Relaxed structures from a DFT study of Ga on Rh's site at the top of the slip by 1/6[11-2] on (111) in Rh (Fm-3m)

They can include metastable forms and reference structures, such as a clean host or a free molecule. Learned potentials proposed many of the starting structures, and made any amorphous part.

A guest at one site (GaRh119), relaxed in r2SCAN with the slip held:
120
Lattice="8.0634 -4.6554 0 0 9.3109 0 -0.5913 1.2104 22.0072" pbc="T T T"
Rh 5.377 -1.553 1.066
Rh 1.345 0.776 1.066
Rh 4.031 0.776 1.067
Rh 6.719 0.776 1.067
Rh -0.002 3.105 1.068
Rh 2.688 3.103 1.067
Rh 5.377 3.105 1.069
Rh 1.344 5.432 1.066
Rh 4.031 5.432 1.066
Rh 6.72 5.431 1.066
Rh -0.001 7.759 1.065
Rh 2.688 7.758 1.069
Rh 4.031 -0.777 3.259
Rh 6.716 -0.775 3.268
Rh 0 1.553 3.258
Rh 2.688 1.552 3.266
Rh 5.375 1.553 3.26
Rh 1.343 3.879 3.26
Rh 4.033 3.879 3.259
Rh 6.722 3.88 3.267
Rh -0.001 6.207 3.261
Rh 2.688 6.205 3.267
Rh 5.376 6.206 3.26
Rh 1.345 8.534 3.258
Rh 5.38 -0.001 5.45
Rh 2.689 4.661 5.449
Rh -0.008 9.306 5.443
Rh 6.722 -2.332 5.459
Rh 2.689 0.001 5.457
Rh 1.344 2.328 5.458
Rh 4.033 2.327 5.46
Rh 6.717 2.324 5.462
Rh 0.003 4.656 5.459
Rh 5.372 4.655 5.461
Rh 1.342 6.988 5.459
Rh 4.033 6.986 5.459
Rh 5.38 -1.551 7.649
Rh 1.343 0.776 7.63
Rh 1.348 5.435 7.648
Rh 4.027 0.776 7.654
Rh 6.718 0.775 7.656
Rh 0.001 3.105 7.65
Rh 2.685 3.1 7.652
Rh 5.373 3.102 7.659
Rh 4.031 5.43 7.654
Rh 6.724 5.428 7.654
Rh -0.001 7.764 7.654
Rh 2.689 7.76 7.651
Rh 4.028 -0.795 9.822
Rh 6.712 -0.779 9.836
Rh 0.023 1.56 9.832
Ga 2.695 1.556 9.845
Rh 5.362 1.553 9.845
Rh 1.325 3.886 9.819
Rh 4.026 3.868 9.844
Rh 6.724 3.882 9.84
Rh -0.001 6.212 9.836
Rh 2.683 6.203 9.834
Rh 5.379 6.205 9.835
Rh 1.362 8.55 9.834
Rh 4.78 -1.891 12.112
Rh 7.465 -1.889 12.114
Rh 0.752 0.434 12.108
Rh 3.447 0.435 12.098
Rh 6.13 0.433 12.116
Rh 2.101 2.767 12.094
Rh 4.785 2.763 12.124
Rh 7.47 2.763 12.116
Rh 0.754 5.085 12.111
Rh 3.44 5.093 12.114
Rh 6.128 5.088 12.116
Rh 2.096 7.41 12.114
Rh 7.474 -3.443 14.295
Rh 3.438 -1.119 14.3
Rh 6.126 -1.118 14.297
Rh 2.098 1.212 14.282
Rh 4.785 1.21 14.301
Rh 7.471 1.211 14.297
Rh 0.751 3.537 14.301
Rh 3.439 3.537 14.3
Rh 6.13 3.539 14.3
Rh 2.095 5.864 14.296
Rh 4.785 5.865 14.297
Rh 0.756 8.195 14.295
Rh 6.128 -2.67 16.488
Rh 2.095 -0.34 16.488
Rh 4.785 -0.341 16.488
Rh 7.475 -0.343 16.483
Rh 0.754 1.985 16.489
Rh 3.439 1.986 16.486
Rh 6.128 1.987 16.491
Rh 2.097 4.314 16.489
Rh 4.785 4.315 16.49
Rh 7.471 4.314 16.488
Rh 0.752 6.641 16.488
Rh 3.439 6.645 16.483
Rh 4.784 -1.893 18.683
Rh 7.472 -1.893 18.683
Rh 0.753 0.434 18.684
Rh 3.441 0.435 18.684
Rh 6.13 0.433 18.684
Rh 2.097 2.762 18.684
Rh 4.784 2.762 18.683
Rh 7.471 2.762 18.683
Rh 0.752 5.09 18.683
Rh 3.44 5.091 18.683
Rh 6.128 5.089 18.685
Rh 2.097 7.419 18.684
Rh 7.472 -3.445 20.879
Rh 3.441 -1.117 20.88
Rh 6.129 -1.117 20.878
Rh 2.097 1.211 20.878
Rh 4.784 1.211 20.881
Rh 7.471 1.211 20.879
Rh 0.754 3.538 20.878
Rh 3.44 3.537 20.879
Rh 6.128 3.538 20.879
Rh 2.096 5.866 20.878
Rh 4.784 5.866 20.879
Rh 0.753 8.193 20.88

A guest at one site (GaRh119), relaxed in r2SCAN with the slip held:
120
Lattice="8.0634 -4.6554 0 0 9.3109 0 -0.5913 1.2104 22.0072" pbc="T T T"
Rh 5.372 -1.55 1.073
Rh 1.344 0.776 1.069
Rh 4.032 0.777 1.064
Rh 6.72 0.776 1.066
Rh -0.001 3.103 1.063
Rh 2.689 3.104 1.064
Rh 5.379 3.106 1.073
Rh 1.344 5.429 1.072
Rh 4.032 5.431 1.066
Rh 6.719 5.432 1.063
Rh 0 7.758 1.062
Rh 2.687 7.758 1.064
Rh 4.036 -0.778 3.254
Rh 6.725 -0.777 3.263
Rh 5.372 1.548 3.263
Rh 0.001 1.551 3.261
Rh 2.686 1.55 3.262
Rh 1.345 3.885 3.253
Rh 4.027 3.878 3.264
Rh 6.715 3.877 3.252
Rh -0.001 6.212 3.263
Rh 2.689 6.212 3.263
Rh 5.379 6.204 3.262
Rh 1.344 8.537 3.26
Rh 6.722 -2.329 5.461
Rh 2.685 0.002 5.458
Rh 5.377 -0.005 5.459
Rh 1.344 2.327 5.456
Rh 4.03 2.326 5.462
Rh 6.717 2.328 5.459
Rh 0.003 4.658 5.458
Rh 2.685 4.658 5.458
Rh 5.375 4.652 5.458
Rh 1.345 6.985 5.461
Rh 4.035 6.985 5.46
Rh 0 9.31 5.453
Rh 6.72 0.777 7.649
Rh 0.005 3.099 7.649
Rh 5.377 3.104 7.649
Rh 4.031 5.431 7.649
Rh 6.726 5.431 7.648
Rh 0.004 7.765 7.65
Rh 5.375 -1.551 7.651
Ga 1.343 0.776 7.656
Rh 4.024 0.776 7.652
Rh 2.683 3.096 7.651
Rh 1.344 5.43 7.651
Rh 2.685 7.766 7.652
Rh 4.028 -0.774 9.833
Rh 6.713 -0.78 9.83
Rh 0.004 1.545 9.833
Rh 2.692 1.555 9.835
Rh 5.379 1.558 9.832
Rh 1.343 3.876 9.832
Rh 4.039 3.879 9.832
Rh 6.721 3.881 9.828
Rh 0.002 6.203 9.833
Rh 2.682 6.205 9.831
Rh 5.374 6.211 9.831
Rh 1.34 8.54 9.835
Rh 4.784 -1.892 12.113
Rh 7.471 -1.891 12.117
Rh 0.758 0.439 12.108
Rh 3.44 0.432 12.117
Rh 6.126 0.438 12.112
Rh 2.094 2.763 12.117
Rh 4.779 2.76 12.115
Rh 7.474 2.763 12.108
Rh 0.753 5.089 12.114
Rh 3.441 5.086 12.113
Rh 6.13 5.091 12.108
Rh 2.099 7.413 12.117
Rh 7.472 -3.446 14.296
Rh 3.44 -1.118 14.301
Rh 6.129 -1.117 14.293
Rh 2.096 1.21 14.297
Rh 4.784 1.21 14.298
Rh 7.471 1.211 14.295
Rh 0.752 3.539 14.3
Rh 3.441 3.539 14.298
Rh 6.129 3.539 14.296
Rh 2.097 5.867 14.294
Rh 4.785 5.865 14.295
Rh 0.751 8.193 14.295
Rh 6.128 -2.669 16.487
Rh 2.097 -0.341 16.489
Rh 4.784 -0.341 16.49
Rh 7.473 -0.341 16.486
Rh 0.753 1.985 16.489
Rh 3.441 1.987 16.487
Rh 6.128 1.986 16.488
Rh 2.096 4.314 16.488
Rh 4.784 4.314 16.489
Rh 7.471 4.314 16.487
Rh 0.752 6.642 16.489
Rh 3.44 6.642 16.487
Rh 4.785 -1.893 18.684
Rh 7.473 -1.893 18.682
Rh 0.752 0.435 18.683
Rh 3.44 0.435 18.685
Rh 6.128 0.434 18.685
Rh 2.096 2.761 18.683
Rh 4.784 2.762 18.685
Rh 7.472 2.762 18.684
Rh 0.753 5.091 18.684
Rh 3.441 5.09 18.685
Rh 6.128 5.09 18.683
Rh 2.097 7.417 18.685
Rh 7.473 -3.445 20.878
Rh 3.441 -1.117 20.879
Rh 6.127 -1.117 20.88
Rh 2.095 1.211 20.879
Rh 4.784 1.21 20.88
Rh 7.473 1.211 20.879
Rh 0.753 3.538 20.879
Rh 3.442 3.538 20.882
Rh 6.128 3.539 20.878
Rh 2.096 5.866 20.879
Rh 4.785 5.865 20.879
Rh 0.752 8.192 20.88

A guest at one site (GaRh119), relaxed in r2SCAN with the slip held:
120
Lattice="8.0634 -4.6554 0 0 9.3109 0 -0.5913 1.2104 22.0072" pbc="T T T"
Rh 5.379 -1.556 1.067
Rh 1.344 0.777 1.064
Rh 4.035 0.774 1.058
Rh 6.725 0.775 1.068
Rh 0.001 3.103 1.065
Rh 2.687 3.102 1.065
Rh 5.372 3.1 1.068
Rh 1.344 5.437 1.058
Rh 4.026 5.43 1.068
Rh 6.716 5.429 1.058
Rh -0.002 7.764 1.067
Rh 2.69 7.764 1.068
Rh 4.035 -0.774 3.264
Rh 6.722 -0.778 3.264
Rh 5.376 1.548 3.264
Rh 0.001 1.552 3.258
Rh 2.686 1.553 3.259
Rh 1.344 3.88 3.257
Rh 4.03 3.877 3.265
Rh 6.716 3.881 3.263
Rh 0.003 6.21 3.264
Rh 2.685 6.209 3.264
Rh 5.375 6.203 3.263
Rh 1.344 8.537 3.265
Rh 6.726 -2.327 5.457
Rh 2.686 0.006 5.457
Rh 5.376 0 5.458
Ga 1.341 2.326 5.454
Rh 4.025 2.328 5.458
Rh 6.72 2.329 5.458
Rh 2.685 4.65 5.457
Rh 0.003 4.65 5.455
Rh 5.375 4.655 5.457
Rh 1.344 6.984 5.458
Rh 4.032 6.982 5.458
Rh 0.004 9.317 5.457
Rh 5.375 -1.547 7.647
Rh 4.029 0.777 7.647
Rh 6.717 0.774 7.648
Rh 2.685 3.103 7.65
Rh 5.376 3.107 7.647
Rh 1.344 5.429 7.646
Rh 4.034 5.429 7.647
Rh 6.722 5.433 7.646
Rh 0.003 7.757 7.648
Rh 2.685 7.757 7.649
Rh 1.344 0.778 7.653
Rh 0.003 3.101 7.652
Rh 4.029 -0.775 9.831
Rh 6.722 -0.771 9.843
Rh -0.005 1.55 9.837
Rh 2.687 1.552 9.835
Rh 5.374 1.557 9.833
Rh 1.343 3.878 9.835
Rh 4.03 3.879 9.842
Rh 6.722 3.88 9.832
Rh -0.002 6.204 9.831
Rh 2.691 6.203 9.832
Rh 5.377 6.209 9.831
Rh 1.35 8.534 9.843
Rh 4.785 -1.894 12.112
Rh 7.473 -1.893 12.117
Rh 0.753 0.435 12.118
Rh 3.441 0.434 12.116
Rh 6.128 0.432 12.108
Rh 2.096 2.762 12.113
Rh 4.785 2.763 12.116
Rh 7.471 2.763 12.112
Rh 0.754 5.091 12.116
Rh 3.44 5.091 12.116
Rh 6.128 5.091 12.112
Rh 2.093 7.419 12.108
Rh 7.471 -3.445 14.297
Rh 3.439 -1.118 14.294
Rh 6.127 -1.117 14.297
Rh 2.098 1.21 14.298
Rh 4.785 1.211 14.298
Rh 7.471 1.21 14.294
Rh 0.754 3.538 14.297
Rh 3.441 3.539 14.297
Rh 6.128 3.538 14.297
Rh 2.097 5.866 14.296
Rh 4.784 5.866 14.298
Rh 0.753 8.194 14.298
Rh 6.128 -2.669 16.489
Rh 2.097 -0.341 16.489
Rh 4.785 -0.341 16.489
Rh 7.473 -0.341 16.487
Rh 0.752 1.987 16.487
Rh 3.44 1.987 16.49
Rh 6.129 1.986 16.488
Rh 2.096 4.313 16.488
Rh 4.784 4.314 16.489
Rh 7.472 4.314 16.49
Rh 0.753 6.642 16.488
Rh 3.44 6.642 16.489
Rh 4.784 -1.894 18.684
Rh 7.472 -1.893 18.683
Rh 0.753 0.433 18.685
Rh 3.441 0.435 18.685
Rh 6.127 0.435 18.685
Rh 2.096 2.763 18.683
Rh 4.785 2.762 18.684
Rh 7.473 2.762 18.684
Rh 0.753 5.09 18.684
Rh 3.442 5.091 18.686
Rh 6.127 5.09 18.684
Rh 2.096 7.418 18.683
Rh 7.472 -3.446 20.875
Rh 3.44 -1.118 20.878
Rh 6.128 -1.116 20.875
Rh 2.096 1.21 20.875
Rh 4.782 1.212 20.885
Rh 7.472 1.21 20.875
Rh 0.753 3.538 20.881
Rh 3.44 3.539 20.876
Rh 6.128 3.538 20.879
Rh 2.097 5.866 20.876
Rh 4.787 5.867 20.885
Rh 0.753 8.191 20.885

A guest at one site (GaRh119), relaxed in r2SCAN with the slip held:
120
Lattice="8.0634 -4.6554 0 0 9.3109 0 -0.5913 1.2104 22.0072" pbc="T T T"
Rh 5.38 -1.55 1.068
Rh 1.345 0.776 1.064
Rh 4.029 0.776 1.064
Rh 6.72 0.772 1.069
Rh 0.003 3.102 1.069
Rh 2.688 3.103 1.063
Rh 5.373 3.102 1.07
Rh 1.347 5.434 1.068
Rh 4.028 5.433 1.068
Rh 6.718 5.428 1.068
Rh -0.004 7.761 1.068
Rh 2.688 7.762 1.069
Rh 4.028 -0.77 3.263
Rh 6.719 -0.776 3.262
Rh 0.005 1.551 3.261
Ga 2.688 1.554 3.261
Rh 5.371 1.552 3.263
Rh 1.347 3.873 3.261
Rh 4.029 3.874 3.262
Rh 6.72 3.879 3.262
Rh 0.001 6.207 3.262
Rh 2.687 6.207 3.261
Rh 5.375 6.207 3.262
Rh 1.347 8.541 3.261
Rh 6.72 -2.324 5.456
Rh 2.688 0 5.461
Rh 5.373 0.002 5.455
Rh 1.346 2.327 5.46
Rh 4.03 2.326 5.462
Rh 6.72 2.332 5.457
Rh -0.004 4.654 5.455
Rh 2.688 4.653 5.454
Rh 5.379 4.654 5.456
Rh 1.347 6.982 5.456
Rh 4.029 6.981 5.456
Rh 0.002 9.313 5.454
Rh 5.37 -1.551 7.648
Rh 4.03 0.776 7.65
Rh 6.716 0.78 7.648
Rh 2.687 3.102 7.65
Rh 1.342 5.426 7.647
Rh 4.033 5.426 7.648
Rh 6.723 5.436 7.649
Rh 0.006 7.76 7.648
Rh 1.347 0.778 7.65
Rh -0.005 3.106 7.657
Rh 5.383 3.107 7.658
Rh 2.687 7.753 7.659
Rh 4.034 -0.776 9.836
Rh 6.723 -0.777 9.827
Rh 0 1.55 9.836
Rh 2.688 1.552 9.831
Rh 5.374 1.551 9.836
Rh 1.345 3.881 9.835
Rh 4.031 3.879 9.837
Rh 6.717 3.879 9.827
Rh 0 6.207 9.834
Rh 2.688 6.21 9.827
Rh 5.375 6.207 9.834
Rh 1.343 8.535 9.837
Rh 4.784 -1.893 12.114
Rh 7.472 -1.893 12.113
Rh 0.752 0.435 12.115
Rh 3.44 0.435 12.114
Rh 6.129 0.433 12.113
Rh 2.097 2.761 12.112
Rh 4.785 2.763 12.113
Rh 7.472 2.762 12.112
Rh 0.752 5.09 12.113
Rh 3.441 5.091 12.112
Rh 6.129 5.089 12.114
Rh 2.096 7.418 12.114
Rh 7.471 -3.445 14.297
Rh 3.44 -1.118 14.298
Rh 6.129 -1.117 14.297
Rh 2.096 1.211 14.296
Rh 4.784 1.211 14.298
Rh 7.471 1.211 14.298
Rh 0.753 3.538 14.295
Rh 3.44 3.538 14.295
Rh 6.128 3.538 14.298
Rh 2.097 5.866 14.296
Rh 4.785 5.866 14.298
Rh 0.753 8.193 14.298
Rh 6.129 -2.669 16.489
Rh 2.096 -0.343 16.489
Rh 4.785 -0.341 16.489
Rh 7.471 -0.341 16.489
Rh 0.753 1.986 16.488
Rh 3.439 1.987 16.487
Rh 6.128 1.986 16.489
Rh 2.097 4.314 16.488
Rh 4.785 4.314 16.49
Rh 7.472 4.314 16.488
Rh 0.753 6.642 16.488
Rh 3.44 6.642 16.488
Rh 4.784 -1.893 18.683
Rh 7.472 -1.892 18.68
Rh 0.753 0.433 18.68
Rh 3.439 0.434 18.68
Rh 6.126 0.436 18.69
Rh 2.097 2.763 18.685
Rh 4.785 2.763 18.681
Rh 7.472 2.762 18.684
Rh 0.752 5.09 18.68
Rh 3.441 5.09 18.681
Rh 6.131 5.091 18.689
Rh 2.097 7.416 18.689
Rh 7.467 -3.448 20.87
Rh 3.442 -1.112 20.88
Rh 6.131 -1.122 20.88
Rh 2.097 1.213 20.877
Rh 4.788 1.209 20.87
Rh 7.478 1.209 20.88
Rh 0.754 3.538 20.878
Rh 3.439 3.537 20.878
Rh 6.125 3.534 20.88
Rh 2.097 5.871 20.87
Rh 4.779 5.864 20.88
Rh 0.751 8.199 20.88

A guest at one site (GaRh119), relaxed in r2SCAN with the slip held:
120
Lattice="8.0634 -4.6554 0 0 9.3109 0 -0.5913 1.2104 22.0072" pbc="T T T"
Rh 5.376 -1.551 1.067
Ga 1.344 0.775 1.067
Rh 4.025 0.776 1.067
Rh 6.72 0.776 1.066
Rh 0.003 3.098 1.066
Rh 2.684 3.097 1.067
Rh 5.376 3.104 1.067
Rh 1.344 5.432 1.066
Rh 4.031 5.431 1.066
Rh 6.725 5.431 1.066
Rh 0.003 7.765 1.067
Rh 2.685 7.764 1.068
Rh 4.028 -0.775 3.259
Rh 6.715 -0.778 3.26
Rh 0.002 1.551 3.265
Rh 2.688 1.552 3.265
Rh 5.377 1.555 3.261
Rh 1.343 3.877 3.259
Rh 4.035 3.878 3.26
Rh 6.722 3.881 3.26
Rh 0.003 6.205 3.26
Rh 2.685 6.204 3.261
Rh 5.375 6.212 3.259
Rh 1.344 8.536 3.265
Rh 6.716 -2.326 5.466
Rh 2.687 0 5.459
Rh 5.372 0.004 5.457
Rh 1.344 2.326 5.459
Rh 4.036 2.33 5.467
Rh 6.725 2.329 5.457
Rh -0.002 4.651 5.456
Rh 2.69 4.65 5.457
Rh 5.379 4.66 5.456
Rh 1.344 6.978 5.466
Rh 4.026 6.985 5.457
Rh 0.001 9.312 5.459
Rh 5.378 -1.553 7.644
Rh 1.344 0.776 7.647
Rh 5.373 3.102 7.644
Rh 1.344 5.434 7.644
Rh 4.033 0.775 7.654
Rh 6.72 0.776 7.651
Rh 0.001 3.105 7.652
Rh 2.688 3.105 7.654
Rh 4.031 5.431 7.65
Rh 6.719 5.43 7.653
Rh -0.002 7.759 7.653
Rh 2.689 7.759 7.653
Rh 4.032 -0.778 9.833
Rh 6.72 -0.776 9.833
Rh 0.002 1.552 9.832
Rh 2.687 1.551 9.832
Rh 5.375 1.552 9.834
Rh 1.342 3.88 9.831
Rh 4.032 3.879 9.834
Rh 6.719 3.88 9.832
Rh 0.001 6.207 9.834
Rh 2.688 6.207 9.834
Rh 5.376 6.208 9.833
Rh 1.344 8.536 9.832
Rh 4.784 -1.893 12.113
Rh 7.472 -1.894 12.111
Rh 0.752 0.435 12.111
Rh 3.44 0.435 12.115
Rh 6.129 0.434 12.113
Rh 2.097 2.761 12.113
Rh 4.784 2.762 12.114
Rh 7.472 2.762 12.113
Rh 0.752 5.09 12.113
Rh 3.44 5.09 12.113
Rh 6.128 5.09 12.113
Rh 2.097 7.418 12.113
Rh 7.472 -3.445 14.296
Rh 3.44 -1.117 14.297
Rh 6.126 -1.116 14.298
Rh 2.096 1.211 14.296
Rh 4.784 1.21 14.297
Rh 7.473 1.21 14.297
Rh 0.753 3.537 14.296
Rh 3.443 3.54 14.299
Rh 6.128 3.538 14.296
Rh 2.096 5.866 14.296
Rh 4.784 5.866 14.297
Rh 0.753 8.192 14.298
Rh 6.129 -2.668 16.484
Rh 2.096 -0.342 16.485
Rh 4.782 -0.34 16.494
Rh 7.472 -0.342 16.484
Rh 0.752 1.986 16.49
Rh 3.44 1.987 16.485
Rh 6.128 1.986 16.488
Rh 2.097 4.314 16.485
Rh 4.787 4.315 16.494
Rh 7.473 4.313 16.484
Rh 0.753 6.639 16.493
Rh 3.44 6.642 16.488
Rh 4.788 -1.897 18.685
Rh 7.473 -1.894 18.683
Rh 0.753 0.436 18.682
Rh 3.445 0.432 18.676
Rh 6.134 0.433 18.685
Rh 2.095 2.761 18.683
Rh 4.781 2.758 18.685
Rh 7.47 2.768 18.685
Rh 0.753 5.096 18.675
Rh 3.435 5.089 18.685
Rh 6.123 5.087 18.675
Rh 2.098 7.423 18.686
Rh 7.474 -3.445 20.876
Rh 3.444 -1.116 20.881
Rh 6.131 -1.119 20.882
Rh 2.095 1.213 20.877
Rh 4.785 1.206 20.881
Rh 7.475 1.213 20.88
Rh 0.753 3.537 20.876
Rh 3.438 3.536 20.882
Rh 6.125 3.54 20.88
Rh 2.093 5.867 20.881
Rh 4.783 5.862 20.881
Rh 0.753 8.196 20.882
